Relaxed structures from a DFT study of one Ta atom on free-standing pristine monolayer 1H-MoS2

They can include metastable forms and reference structures, such as a clean host or a free molecule. Learned potentials proposed many of the starting structures, and made any amorphous part.

A slab (Mo27S54Ta, net moment 3 μB), relaxed in r2SCAN+rVV10:
82
Lattice="14.2758 8.2421 0 -14.2758 8.2421 0 0 0 17" pbc="T T F"
S 1.586 0.916 6.21
S -3.175 3.656 6.202
S 0 3.656 6.202
S 3.173 3.662 6.194
S 6.351 3.667 6.194
S -11.11 6.415 6.202
S -7.934 6.411 6.189
S -4.76 6.409 6.189
S -1.587 6.402 6.194
S 1.585 6.409 6.189
S 4.759 6.411 6.189
S 7.936 6.415 6.202
S -9.519 9.16 6.194
S -6.345 9.159 6.189
S -3.172 9.157 6.194
S -0.003 9.157 6.194
S 3.17 9.158 6.189
S 6.344 9.16 6.194
S 9.515 9.158 6.21
S -4.753 11.908 6.202
S -1.587 11.904 6.21
S 1.579 11.908 6.202
S 4.75 11.909 6.194
S 7.928 11.904 6.194
S 11.112 6.417 6.252
S 12.688 9.146 6.253
S -0.011 14.658 6.252
Mo -7.934 4.581 7.747
Mo 4.76 4.581 7.748
Mo -6.346 7.326 7.745
Mo -3.174 7.323 7.747
Mo 0 7.323 7.747
Mo 3.171 7.326 7.745
Mo -7.929 10.075 7.748
Mo 4.755 10.074 7.748
Mo 0.02 1.839 7.772
Mo 3.179 1.836 7.758
Mo -4.764 4.584 7.751
Mo -1.587 4.577 7.758
Mo 1.589 4.583 7.751
Mo 7.932 4.58 7.758
Mo -12.673 7.34 7.772
Mo -9.512 7.327 7.751
Mo 6.338 7.327 7.751
Mo 9.499 7.341 7.772
Mo 12.689 7.325 7.801
Mo -4.762 10.068 7.751
Mo -1.587 10.065 7.757
Mo 1.587 10.068 7.751
Mo 7.922 10.078 7.757
Mo 11.081 10.082 7.772
Mo -3.17 12.799 7.772
Mo -0.004 12.799 7.772
Mo 3.17 12.822 7.758
S 1.608 0.929 9.332
S -6.353 3.671 9.308
S -3.183 3.683 9.317
S 0.008 3.683 9.318
S 3.178 3.671 9.308
S 6.342 3.662 9.306
S -11.082 6.409 9.318
S -7.927 6.411 9.304
S -4.762 6.415 9.304
S -1.588 6.412 9.306
S 1.587 6.415 9.304
S 4.753 6.411 9.305
S 7.908 6.409 9.318
S -3.177 9.148 9.308
S 0.002 9.148 9.308
S -9.508 9.16 9.308
S -6.348 9.154 9.304
S 3.174 9.153 9.304
S 6.333 9.16 9.308
S 9.493 9.171 9.332
S -4.772 11.887 9.318
S -1.587 11.879 9.331
S 1.598 11.887 9.318
S 4.759 11.904 9.306
S -1.587 0.994 9.431
S 11.036 6.372 9.429
S 0.063 14.615 9.426
Ta 12.687 7.329 10.811

A slab (Mo27S54Ta, net moment 3 μB), relaxed in r2SCAN+rVV10:
82
Lattice="14.2758 8.2421 0 -14.2758 8.2421 0 0 0 17" pbc="T T F"
S -6.357 3.669 6.393
S -3.175 3.657 6.424
S 3.171 3.654 6.428
S 6.353 3.668 6.395
S -7.952 6.421 6.401
S -4.767 6.41 6.389
S -1.587 6.389 6.4
S 1.584 6.387 6.401
S 4.763 6.409 6.39
S 7.949 6.42 6.4
S -0.002 9.145 6.393
S -9.526 9.162 6.427
S -6.344 9.163 6.389
S -3.171 9.152 6.388
S 3.168 9.151 6.388
S 6.341 9.163 6.388
S 9.52 9.161 6.423
S -4.742 11.916 6.399
S -1.583 11.906 6.421
S 1.58 11.906 6.421
S 4.739 11.916 6.399
S -1.586 0.918 6.516
S 1.581 0.915 6.525
S 0 3.615 6.467
S -11.146 6.437 6.465
S 11.145 6.436 6.463
S 0 14.65 6.511
Mo -6.348 7.331 7.947
Mo -3.177 7.322 7.946
Mo 3.174 7.322 7.947
Mo 6.346 7.33 7.946
Mo -4.755 10.074 7.946
Mo 4.752 10.073 7.945
Mo -0.006 1.795 8.048
Mo 3.216 1.856 8.02
Mo -7.941 4.584 7.953
Mo -4.776 4.589 7.956
Mo -1.6 4.582 7.98
Mo 1.597 4.582 7.983
Mo 4.773 4.589 7.958
Mo 7.939 4.584 7.953
Mo -9.509 7.335 7.982
Mo -0.001 7.316 7.953
Mo 9.507 7.336 7.979
Mo -7.915 10.082 7.958
Mo -1.589 10.054 7.955
Mo 1.586 10.054 7.955
Mo 7.912 10.082 7.956
Mo 11.055 10.099 8.013
Mo -3.169 12.809 7.978
Mo -0.002 12.766 8.011
Mo 3.168 12.809 7.978
Mo -1.549 15.587 8.04
Mo 1.547 15.581 8.045
S -6.364 3.673 9.511
S -3.213 3.715 9.54
S -0.003 3.685 9.54
S 3.21 3.717 9.544
S 6.362 3.673 9.512
S -7.919 6.408 9.518
S -4.768 6.422 9.504
S -1.593 6.422 9.517
S 1.589 6.423 9.518
S 4.766 6.423 9.505
S 7.919 6.409 9.516
S 11.089 6.402 9.535
S -3.18 9.145 9.504
S -0.001 9.138 9.51
S 3.177 9.145 9.504
S -9.451 9.164 9.544
S -6.33 9.159 9.505
S 6.329 9.159 9.504
S 9.451 9.164 9.54
S -1.614 11.847 9.539
S 1.611 11.846 9.538
S -4.766 11.896 9.516
S 4.764 11.895 9.516
S 3.187 14.64 9.538
S -1.789 1.038 9.796
S 1.8 1.042 9.819
S 0.003 14.425 9.782
Ta 0.004 0.006 10.612

A slab (Mo27S54Ta, net moment 3 μB), relaxed in r2SCAN+rVV10:
82
Lattice="14.2758 8.2421 0 -14.2758 8.2421 0 0 0 17" pbc="T T F"
S -6.327 3.654 6.194
S -3.155 3.652 6.209
S 3.192 3.653 6.21
S -7.92 6.403 6.194
S -4.742 6.398 6.194
S -1.569 6.392 6.202
S 1.606 6.392 6.202
S 4.779 6.398 6.195
S 7.956 6.403 6.195
S -6.328 9.147 6.189
S -3.154 9.145 6.189
S 0.018 9.139 6.194
S 3.19 9.145 6.19
S 6.364 9.147 6.19
S -9.504 9.152 6.203
S 9.54 9.151 6.202
S -7.913 11.896 6.195
S -4.739 11.895 6.19
S -1.566 11.893 6.194
S 1.602 11.893 6.194
S 4.775 11.895 6.189
S -3.148 14.643 6.202
S 0.018 14.641 6.21
S 3.184 14.644 6.202
S -1.558 0.91 6.252
S 0.019 3.64 6.251
S -12.681 9.153 6.252
Mo -7.916 4.569 7.747
Mo -6.329 7.317 7.747
Mo 6.365 7.317 7.748
Mo -4.74 10.062 7.745
Mo -1.569 10.059 7.748
Mo 1.605 10.06 7.748
Mo 4.777 10.063 7.745
Mo -6.324 12.811 7.748
Mo -3.171 1.833 7.772
Mo 0.018 1.82 7.8
Mo -4.748 4.572 7.757
Mo -1.588 4.576 7.771
Mo 1.626 4.576 7.772
Mo 4.785 4.572 7.758
Mo -9.501 7.316 7.758
Mo -3.158 7.319 7.751
Mo 0.018 7.313 7.758
Mo 3.195 7.32 7.752
Mo 9.537 7.316 7.758
Mo -11.068 10.077 7.772
Mo -7.907 10.064 7.752
Mo 7.943 10.064 7.751
Mo -3.156 12.804 7.752
Mo 0.018 12.801 7.758
Mo 3.192 12.804 7.751
Mo -1.565 15.536 7.772
Mo 1.601 15.536 7.772
S -3.176 3.665 9.33
S 3.213 3.665 9.332
S -7.911 6.398 9.306
S -4.747 6.407 9.307
S -1.578 6.419 9.317
S 1.614 6.419 9.318
S 4.784 6.407 9.309
S 7.948 6.399 9.307
S -9.477 9.145 9.318
S -6.322 9.147 9.305
S 0.018 9.148 9.306
S 6.358 9.147 9.305
S 9.513 9.145 9.318
S -3.157 9.15 9.304
S 3.193 9.151 9.305
S -7.902 11.896 9.309
S -4.742 11.889 9.305
S -1.571 11.884 9.308
S 1.607 11.884 9.308
S 4.779 11.89 9.305
S 7.939 11.896 9.308
S -3.167 14.623 9.318
S 0.018 14.616 9.331
S 3.203 14.623 9.318
S 0.018 3.728 9.428
S -12.606 9.109 9.429
S 12.642 9.109 9.427
Ta 0.016 1.82 10.811

A slab (Mo27S54Ta, net moment 3 μB), relaxed in r2SCAN+rVV10:
82
Lattice="14.2758 8.2421 0 -14.2758 8.2421 0 0 0 17" pbc="T T F"
S -0.002 3.876 6.588
S -6.356 3.677 6.726
S 6.354 3.677 6.726
S -7.909 6.409 6.737
S -4.724 6.414 6.74
S 4.722 6.414 6.74
S 7.907 6.409 6.737
S -6.287 9.155 6.721
S 6.285 9.156 6.721
S -3.197 3.623 6.766
S 3.195 3.623 6.765
S -11.1 6.413 6.838
S -1.588 6.439 6.755
S 1.585 6.439 6.754
S 11.097 6.413 6.837
S -12.519 9.058 6.78
S 12.52 9.058 6.782
S -9.471 9.152 6.776
S -3.121 9.19 6.774
S -0.001 9.196 6.804
S 3.119 9.19 6.774
S 9.469 9.152 6.776
S -4.729 11.918 6.768
S 4.727 11.919 6.768
S -1.529 11.977 6.863
S 1.527 11.977 6.863
S -0.001 14.779 7.029
Mo 0.002 1.875 7.85
Mo -7.923 4.583 8.298
Mo -4.764 4.581 8.299
Mo -1.611 4.574 8.276
Mo 1.608 4.574 8.275
Mo 4.762 4.581 8.298
Mo 7.921 4.583 8.297
Mo -9.445 7.308 8.337
Mo -6.311 7.324 8.287
Mo -3.157 7.34 8.316
Mo -0.001 7.332 8.327
Mo 3.154 7.34 8.315
Mo 6.308 7.324 8.286
Mo 9.443 7.308 8.337
Mo -7.857 10.079 8.275
Mo -4.733 10.074 8.308
Mo 4.731 10.074 8.308
Mo 7.855 10.079 8.276
Mo -11.009 10.057 8.388
Mo -1.573 10.1 8.374
Mo 1.571 10.1 8.374
Mo 11.007 10.058 8.388
Mo -3.189 12.817 8.374
Mo 3.186 12.817 8.374
Mo -12.518 7.366 8.535
Mo 12.514 7.364 8.534
Mo -0.001 12.891 8.476
S -0.001 3.448 9.706
S -6.302 9.149 9.848
S 6.3 9.149 9.848
S -7.922 11.905 9.846
S 7.92 11.905 9.846
S -3.194 3.687 9.869
S 3.192 3.687 9.868
S -7.859 6.397 9.869
S -4.746 6.412 9.856
S -1.584 6.383 9.86
S 1.582 6.383 9.859
S 4.744 6.411 9.855
S 7.856 6.397 9.868
S -0.001 9.145 9.918
S -9.332 9.164 9.862
S -3.171 9.157 9.89
S 3.169 9.157 9.89
S 9.331 9.164 9.862
S -4.799 11.884 9.88
S 4.796 11.884 9.88
S -10.942 6.336 9.967
S 10.939 6.335 9.968
S -1.606 11.917 9.965
S 1.604 11.917 9.965
Ta 0 0.982 10.078
S -0.003 14.822 10.092
S -12.002 8.967 10.412
S 12.002 8.967 10.409

A slab (Mo27S54Ta, net moment 3 μB), relaxed in r2SCAN+rVV10:
82
Lattice="14.2758 8.2421 0 -14.2758 8.2421 0 0 0 17" pbc="T T F"
S -1.572 0.907 5.809
S -0.008 3.732 5.806
S 11.039 6.382 5.806
S -12.639 9.131 5.838
S 0.047 14.621 5.839
S -3.167 3.63 5.875
S -6.336 3.657 5.896
S 3.183 3.654 5.877
S -11.09 6.402 5.892
S -7.926 6.405 5.903
S -4.756 6.397 5.894
S -1.592 6.424 5.875
S 1.594 6.426 5.876
S 4.759 6.411 5.888
S 7.916 6.408 5.875
S -6.345 9.147 5.897
S -9.515 9.162 5.899
S -3.173 9.156 5.888
S 0.007 9.162 5.888
S 3.181 9.162 5.897
S 6.357 9.161 5.894
S 9.547 9.169 5.875
S -7.931 11.896 5.888
S -4.769 11.889 5.876
S -1.573 11.899 5.878
S 1.582 11.9 5.9
S 4.765 11.902 5.903
Mo 0.031 1.867 7.301
Mo -1.602 15.523 7.303
Mo -3.099 1.789 7.426
Mo 3.164 1.84 7.444
Mo -4.741 4.558 7.444
Mo -1.584 4.576 7.413
Mo 1.585 4.581 7.411
Mo 4.76 4.576 7.442
Mo -12.687 7.324 7.424
Mo -3.17 7.324 7.443
Mo 0.001 7.327 7.436
Mo 3.174 7.325 7.446
Mo 6.347 7.325 7.443
Mo 9.52 7.324 7.413
Mo -4.758 10.072 7.446
Mo -1.584 10.073 7.442
Mo 7.957 10.068 7.444
Mo -6.345 12.818 7.435
Mo -3.176 12.819 7.411
Mo -0.012 12.823 7.445
Mo -7.922 4.573 7.458
Mo -9.517 7.327 7.456
Mo -6.337 7.317 7.456
Mo -7.927 10.071 7.454
Mo 1.589 10.071 7.455
Mo 4.769 10.071 7.456
Mo 3.172 12.82 7.456
S -0.023 3.63 8.944
S 11.119 6.445 8.944
S 1.528 0.908 9.03
S -6.322 3.649 9.007
S -3.125 3.611 8.982
S 3.162 3.677 8.988
S 6.349 3.667 9.002
S -11.111 6.414 9
S -7.926 6.407 9.013
S -4.742 6.391 9.004
S -1.584 6.398 8.986
S 1.581 6.396 8.99
S 4.762 6.408 8.999
S 7.943 6.414 8.986
S 9.585 9.142 8.981
S -9.522 9.165 9.004
S -6.337 9.154 9.008
S -3.17 9.155 8.999
S -0.002 9.151 9.002
S 3.179 9.152 9.009
S 6.369 9.152 9.005
S -4.75 11.916 8.99
S -1.604 11.906 8.989
S 1.577 11.905 9.005
S 4.764 11.901 9.013
S -0.023 14.707 9.031
Ta -0.912 0.528 9.43
S 12.257 9.4 11.194

A slab (Mo27S54Ta, net moment 3 μB), relaxed in r2SCAN+rVV10:
82
Lattice="14.2758 8.2421 0 -14.2758 8.2421 0 0 0 17" pbc="T T F"
S 0.134 4.342 6.447
S -2.942 3.476 6.903
S 3.232 3.635 6.932
S -4.694 6.399 6.937
S -1.58 6.692 6.876
S 7.99 11.862 6.948
S -7.891 6.383 6.952
S 4.756 6.436 7.002
S 7.897 6.368 7.045
S 1.663 6.607 6.957
S 9.464 9.05 7.036
S -9.53 9.133 6.998
S -6.32 9.144 6.966
S 6.332 9.138 7.01
S -3.148 9.25 7.031
S 3.172 9.228 7.039
S -7.926 11.896 6.99
S 4.777 11.894 7.013
S 3.218 14.62 7.008
S 12.434 8.767 7.109
S 0.025 9.297 7.05
S -4.775 11.883 7.062
S 1.564 11.974 7.12
S -3.269 14.518 7.121
S 1.417 0.965 7.239
S -1.561 11.966 7.152
S -0.001 14.697 7.285
Mo -0.647 2.454 7.476
Mo -1.52 4.857 8.333
Mo 1.639 4.662 8.361
Mo -4.665 4.541 8.46
Mo -7.862 4.56 8.516
Mo 4.748 4.58 8.531
Mo -6.299 7.292 8.495
Mo -3.149 7.377 8.526
Mo 0.015 7.425 8.53
Mo -7.913 10.043 8.524
Mo 3.216 1.858 8.592
Mo -9.451 7.28 8.55
Mo 6.32 7.309 8.581
Mo 3.193 7.381 8.574
Mo 11.013 9.913 8.617
Mo -4.781 10.047 8.58
Mo -1.574 10.111 8.646
Mo 1.616 10.124 8.639
Mo 4.779 10.078 8.58
Mo 7.921 10.053 8.551
Mo -6.389 12.782 8.598
Mo 3.239 12.82 8.614
Mo 9.424 7.24 8.657
Mo -12.449 7.275 8.716
Mo -3.246 12.742 8.695
Mo 0.02 12.849 8.743
Mo -1.84 15.359 8.83
Ta -0.08 0.888 9.389
S -0.046 3.459 9.575
S -3.025 3.701 9.956
S -4.71 6.35 10.034
S 1.575 6.383 10.045
S -6.242 3.679 10.053
S 3.124 3.711 10.051
S -7.837 6.375 10.076
S 4.736 6.393 10.124
S -1.551 6.462 10.077
S -9.431 9.139 10.087
S -6.355 9.087 10.091
S -3.19 9.143 10.144
S 6.344 9.154 10.128
S -7.986 11.858 10.108
S 4.863 11.899 10.124
S -10.902 6.335 10.222
S 7.823 6.351 10.181
S 9.382 9.128 10.176
S 0.029 9.174 10.171
S 3.208 9.175 10.165
S -4.86 11.809 10.189
S 1.661 11.925 10.227
S -1.595 11.889 10.257
S -3.411 14.466 10.334
S 0.069 14.759 10.274
S -12.285 9.062 10.467
S 12.202 8.906 10.553

A slab (Mo27S54Ta, net moment 1 μB), relaxed in r2SCAN+rVV10:
82
Lattice="14.2758 8.2421 0 -14.2758 8.2421 0 0 0 17" pbc="T T F"
S -3.177 3.662 6.21
S 3.168 3.661 6.21
S 6.34 3.663 6.193
S -7.942 6.413 6.193
S -4.764 6.407 6.193
S -1.592 6.402 6.202
S 1.583 6.401 6.202
S 4.756 6.407 6.193
S 7.934 6.413 6.194
S 11.106 6.411 6.202
S -0.004 9.148 6.193
S -9.527 9.161 6.202
S -6.351 9.157 6.189
S -3.177 9.155 6.189
S 3.168 9.154 6.188
S 6.342 9.156 6.188
S 9.519 9.161 6.202
S -4.762 11.904 6.189
S -1.589 11.903 6.193
S 1.58 11.902 6.193
S 4.753 11.904 6.188
S 7.927 11.905 6.193
S -0.004 14.65 6.209
S 3.161 14.653 6.201
S -1.58 0.92 6.252
S 1.572 0.92 6.252
S -0.005 3.65 6.252
Mo 7.93 4.578 7.747
Mo -6.351 7.327 7.747
Mo 6.343 7.327 7.747
Mo -4.763 10.072 7.744
Mo -1.591 10.069 7.747
Mo 1.583 10.069 7.747
Mo 4.754 10.072 7.744
Mo 6.337 12.82 7.747
Mo -3.194 1.844 7.772
Mo -0.004 1.829 7.801
Mo 3.185 1.843 7.772
Mo -4.771 4.582 7.757
Mo -1.612 4.585 7.772
Mo 1.602 4.585 7.772
Mo 4.762 4.581 7.757
Mo -9.523 7.325 7.757
Mo -3.181 7.329 7.75
Mo -0.004 7.322 7.757
Mo 3.172 7.329 7.75
Mo 9.515 7.325 7.758
Mo -7.929 10.073 7.75
Mo 7.921 10.073 7.75
Mo -3.179 12.813 7.751
Mo -0.004 12.81 7.757
Mo 3.17 12.813 7.75
Mo -1.587 15.545 7.772
Mo 1.578 15.545 7.771
S -3.2 3.674 9.331
S 3.19 3.674 9.331
S -7.934 6.408 9.305
S -4.77 6.417 9.307
S -1.601 6.429 9.318
S 1.592 6.429 9.317
S 4.761 6.416 9.307
S 7.925 6.408 9.306
S -9.499 9.154 9.317
S -6.344 9.156 9.304
S -3.179 9.16 9.304
S -0.004 9.158 9.306
S 3.171 9.16 9.304
S 6.335 9.156 9.304
S 9.491 9.155 9.317
S -7.925 11.905 9.307
S -4.765 11.899 9.304
S -1.594 11.893 9.307
S 1.585 11.893 9.307
S 4.756 11.899 9.304
S 7.916 11.905 9.307
S -3.189 14.632 9.318
S -0.004 14.625 9.331
S 3.18 14.632 9.317
S -0.004 3.737 9.429
S -12.629 9.118 9.427
S 12.62 9.118 9.429
Ta -0.005 1.83 10.812

A slab (Mo27S54Ta, net moment 3 μB), relaxed in r2SCAN+rVV10:
82
Lattice="14.2758 8.2421 0 -14.2758 8.2421 0 0 0 17" pbc="T T F"
S -12.507 9.05 6.587
S 4.774 6.412 6.728
S 7.917 6.391 6.739
S 0.009 9.178 6.739
S 3.198 9.21 6.723
S -7.947 11.873 6.741
S -4.791 11.855 6.722
S -1.581 11.889 6.727
S 1.606 11.933 6.741
S 3.149 3.704 6.766
S -0.001 3.864 6.781
S -7.899 6.391 6.803
S -1.582 6.413 6.84
S 1.604 6.456 6.778
S -9.493 9.144 6.753
S -6.344 9.097 6.774
S -3.177 9.125 6.769
S 12.518 9.062 6.782
S 6.37 9.177 6.769
S 9.515 9.152 6.837
S 4.811 11.934 6.774
S -3.203 14.615 6.775
S 3.195 14.637 6.753
S -0.048 14.651 6.764
S -6.255 3.677 6.864
S -4.727 6.325 6.863
S -3.064 3.601 7.029
Mo 0.04 1.814 7.849
Mo 3.178 1.854 8.274
Mo 4.762 4.582 8.299
Mo -9.514 7.324 8.326
Mo 6.342 7.316 8.299
Mo 9.463 7.272 8.338
Mo 0.019 7.399 8.339
Mo 3.214 7.389 8.278
Mo -7.929 10.052 8.315
Mo -4.773 10.05 8.309
Mo -1.58 10.079 8.299
Mo 1.6 10.105 8.288
Mo 4.771 10.097 8.309
Mo -6.366 12.791 8.288
Mo -3.206 12.753 8.276
Mo -0.002 12.815 8.299
Mo 3.192 12.828 8.316
Mo 1.568 15.55 8.274
Mo -7.902 4.578 8.374
Mo 1.618 4.67 8.39
Mo -6.331 7.301 8.374
Mo -3.17 7.341 8.375
Mo 7.919 10.062 8.375
Mo -1.649 15.493 8.386
Mo -4.7 4.545 8.476
Mo -1.466 4.708 8.537
Mo 11.046 9.904 8.534
S 1.4 1.022 9.705
S 4.762 6.419 9.848
S -4.79 11.872 9.849
S -1.593 11.897 9.847
S 3.202 3.667 9.869
S -11.127 6.427 9.858
S -7.944 6.417 9.917
S 7.882 6.353 9.87
S 1.684 6.569 9.864
S 6.306 9.135 9.881
S -9.545 9.169 9.858
S -6.348 9.156 9.89
S -3.173 9.201 9.881
S 0.023 9.228 9.871
S 3.185 9.201 9.85
S -7.938 11.892 9.856
S 1.593 11.917 9.856
S 4.758 11.909 9.89
S -3.26 14.489 9.862
S 0.009 14.623 9.868
S -4.741 6.421 9.965
S -1.572 6.588 9.969
S 9.37 9.054 9.969
S 7.93 11.884 9.965
Ta -0.734 2.258 10.077
S -3.03 3.578 10.092
S 0.178 4.357 10.413
S 12.181 8.66 10.405

A slab (Mo27S54Ta, net moment 3 μB), relaxed in r2SCAN+rVV10:
82
Lattice="14.2758 8.2421 0 -14.2758 8.2421 0 0 0 17" pbc="T T F"
S -12.172 8.702 6.449
S 2.895 3.557 6.902
S 4.691 6.381 6.948
S -9.279 9.011 6.876
S -7.974 11.854 6.937
S -0.055 14.613 6.933
S 7.886 6.389 6.952
S 11.086 6.433 6.998
S 1.518 6.511 7.036
S -6.279 9.09 7.031
S 6.325 9.147 7.013
S 9.466 9.134 7.008
S -0.022 9.208 7.045
S 3.161 9.178 7.01
S -4.785 11.889 6.967
S -1.598 11.904 6.991
S 1.608 11.894 7.003
S 4.818 11.87 7.039
S 3.302 14.487 6.957
S -6.276 3.647 7.12
S -0.211 4.084 7.106
S -7.825 6.319 7.05
S -1.656 6.562 7.121
S -3.186 9.183 7.062
S -1.458 1.036 7.241
S -4.72 6.358 7.152
S -3.134 3.64 7.284
Mo 0.86 2.084 7.475
Mo -10.899 9.877 8.332
Mo 1.629 15.479 8.363
Mo 4.677 4.516 8.46
Mo 7.877 4.555 8.496
Mo -9.442 7.262 8.53
Mo 6.292 7.275 8.517
Mo -7.901 10.027 8.526
Mo -3.209 12.819 8.525
Mo 0.005 12.828 8.532
Mo 1.491 4.738 8.615
Mo -6.32 7.296 8.646
Mo 3.158 7.345 8.551
Mo 9.442 7.291 8.55
Mo 7.896 10.015 8.614
Mo -4.773 10.105 8.581
Mo -1.6 10.131 8.598
Mo 1.582 10.103 8.581
Mo 4.751 10.052 8.58
Mo 3.208 12.775 8.575
Mo 6.372 12.769 8.639
Mo -1.586 15.515 8.592
Mo -4.745 4.546 8.742
Mo -3.206 7.429 8.695
Mo -0.029 7.449 8.657
Mo 10.938 9.889 8.716
Mo -1.642 4.902 8.829
Ta -0.777 2.371 9.39
S 1.429 1.056 9.573
S 3.129 3.516 9.955
S 6.266 3.651 10.035
S -11.123 6.432 10.045
S 4.72 6.313 10.053
S 7.852 6.346 10.077
S -9.494 9.101 10.077
S 6.286 9.07 10.124
S -6.351 9.18 10.144
S 3.168 9.159 10.129
S -4.817 11.948 10.092
S 1.582 11.932 10.124
S -1.602 11.975 10.109
S -3.234 14.586 10.088
S 0.064 14.668 10.052
S -7.933 6.376 10.171
S 1.627 6.542 10.176
S 9.351 9.02 10.222
S -3.207 9.293 10.19
S 0.001 9.28 10.181
S 7.91 11.83 10.226
S 4.754 11.865 10.166
S -3.116 3.549 10.274
S -4.769 6.425 10.257
S -1.63 6.709 10.333
S 12.404 8.853 10.468
S 0.024 4.212 10.551

A slab (Mo27S54Ta, net moment 3 μB), relaxed in r2SCAN+rVV10:
82
Lattice="14.2758 8.2421 0 -14.2758 8.2421 0 0 0 17" pbc="T T F"
S 12.689 8.664 5.806
Ta -1.587 1.694 7.57
S -3.138 3.619 7.967
S -0.037 3.62 7.967
S 3.179 3.648 8.012
S 6.344 3.668 8.001
S -11.114 6.42 8.015
S -7.939 6.413 7.998
S -4.764 6.404 7.995
S -1.587 6.404 7.999
S 1.589 6.404 7.995
S 4.764 6.413 7.998
S 7.939 6.42 8.014
S 11.123 6.478 8.018
S -9.532 9.161 8.011
S -6.348 9.168 7.992
S -3.174 9.165 7.987
S -0.001 9.165 7.987
S 3.173 9.167 7.992
S 6.358 9.161 8.01
S -4.752 11.93 7.995
S -1.587 11.932 7.992
S 1.578 11.93 7.995
S 4.757 11.91 8.001
S 7.923 11.891 8.012
S -0.022 14.72 8.018
S 1.547 0.913 8.056
S 9.555 9.155 8.056
Mo -6.346 7.331 9.546
Mo -3.175 7.328 9.544
Mo 0 7.328 9.544
Mo 3.172 7.331 9.546
Mo -4.756 10.085 9.544
Mo -1.587 10.086 9.541
Mo 1.582 10.086 9.544
Mo -7.932 4.582 9.558
Mo -4.763 4.569 9.556
Mo -1.587 4.583 9.574
Mo 1.589 4.569 9.556
Mo 4.757 4.582 9.558
Mo 7.93 4.583 9.557
Mo -12.692 7.331 9.587
Mo -9.516 7.328 9.565
Mo 6.342 7.328 9.564
Mo 9.517 7.331 9.586
Mo 12.688 7.411 9.573
Mo -11.102 10.072 9.589
Mo -7.932 10.077 9.554
Mo 4.757 10.076 9.554
Mo 7.928 10.072 9.589
Mo -3.165 12.848 9.555
Mo -0.009 12.847 9.555
Mo 3.171 12.825 9.557
Mo 0.046 1.843 9.698
Mo 11.056 10.084 9.698
S -6.344 3.679 11.123
S 3.169 3.678 11.123
S 6.345 3.664 11.112
S -7.924 6.416 11.113
S -4.765 6.411 11.101
S -1.587 6.427 11.107
S 1.591 6.411 11.1
S 4.75 6.416 11.112
S 7.921 6.4 11.125
S 11.128 6.432 11.124
S -9.5 9.157 11.125
S -6.337 9.164 11.103
S -3.172 9.166 11.096
S -0.003 9.166 11.096
S 3.162 9.164 11.103
S 6.326 9.158 11.124
S -4.75 11.915 11.106
S -1.587 11.917 11.103
S 1.576 11.915 11.106
S 4.756 11.906 11.112
S 3.18 14.642 11.125
S -0.027 14.674 11.124
S -1.587 0.933 11.191
S -3.176 3.721 11.161
S 0.001 3.722 11.161
S -12.635 9.117 11.194
S 9.46 9.117 11.193

A slab (Mo27S54Ta, net moment 3 μB), relaxed in r2SCAN+rVV10:
82
Lattice="14.2758 8.2421 0 -14.2758 8.2421 0 0 0 17" pbc="T T F"
S 1.557 0.911 5.808
S -0.007 3.738 5.805
S -11.055 6.387 5.807
S 12.623 9.135 5.836
S -0.062 14.626 5.839
S 3.152 3.635 5.875
S -3.199 3.659 5.877
S 6.32 3.662 5.897
S -7.931 6.413 5.875
S -4.774 6.416 5.888
S -1.61 6.431 5.876
S 1.576 6.429 5.875
S 4.74 6.402 5.894
S 7.91 6.41 5.903
S 11.074 6.406 5.892
S -9.563 9.174 5.875
S -6.372 9.166 5.894
S -3.196 9.167 5.898
S -0.023 9.167 5.888
S 3.157 9.161 5.888
S 6.329 9.152 5.897
S 9.499 9.167 5.899
S -4.781 11.907 5.904
S -1.598 11.905 5.9
S 1.557 11.904 5.878
S 4.754 11.894 5.875
S 7.916 11.901 5.887
Mo -0.046 1.872 7.299
Mo 1.585 15.528 7.304
Mo -3.181 1.845 7.443
Mo 3.083 1.794 7.426
Mo -4.776 4.581 7.442
Mo -1.6 4.586 7.412
Mo 1.568 4.581 7.413
Mo 4.725 4.563 7.444
Mo -9.536 7.329 7.413
Mo -6.363 7.329 7.443
Mo -3.19 7.33 7.446
Mo -0.017 7.332 7.436
Mo 3.155 7.329 7.443
Mo 12.672 7.329 7.424
Mo -7.972 10.072 7.444
Mo 1.568 10.078 7.442
Mo 4.742 10.076 7.445
Mo -0.004 12.829 7.445
Mo 3.16 12.824 7.41
Mo 6.33 12.823 7.435
Mo 7.906 4.578 7.458
Mo 6.322 7.322 7.456
Mo 9.501 7.331 7.456
Mo -4.785 10.075 7.456
Mo -1.605 10.076 7.455
Mo 7.912 10.076 7.454
Mo -3.187 12.824 7.456
S 0.009 3.633 8.944
S -11.134 6.449 8.943
S -1.544 0.913 9.027
S 3.11 3.615 8.982
S -3.178 3.681 8.988
S 6.307 3.654 9.007
S -7.958 6.418 8.986
S -4.777 6.413 9
S -1.596 6.401 8.99
S 1.568 6.402 8.986
S 4.726 6.396 9.005
S 7.91 6.412 9.013
S 11.096 6.419 9
S -9.601 9.147 8.981
S -6.385 9.157 9.005
S -3.194 9.156 9.009
S -0.013 9.155 9.002
S 3.154 9.16 8.999
S 6.321 9.159 9.008
S 9.507 9.17 9.004
S -4.779 11.906 9.013
S -1.592 11.91 9.005
S 1.589 11.912 8.989
S 4.735 11.921 8.989
S 7.911 11.914 9.001
S 0.007 14.714 9.033
Ta 0.895 0.536 9.431
S -12.266 9.394 11.195
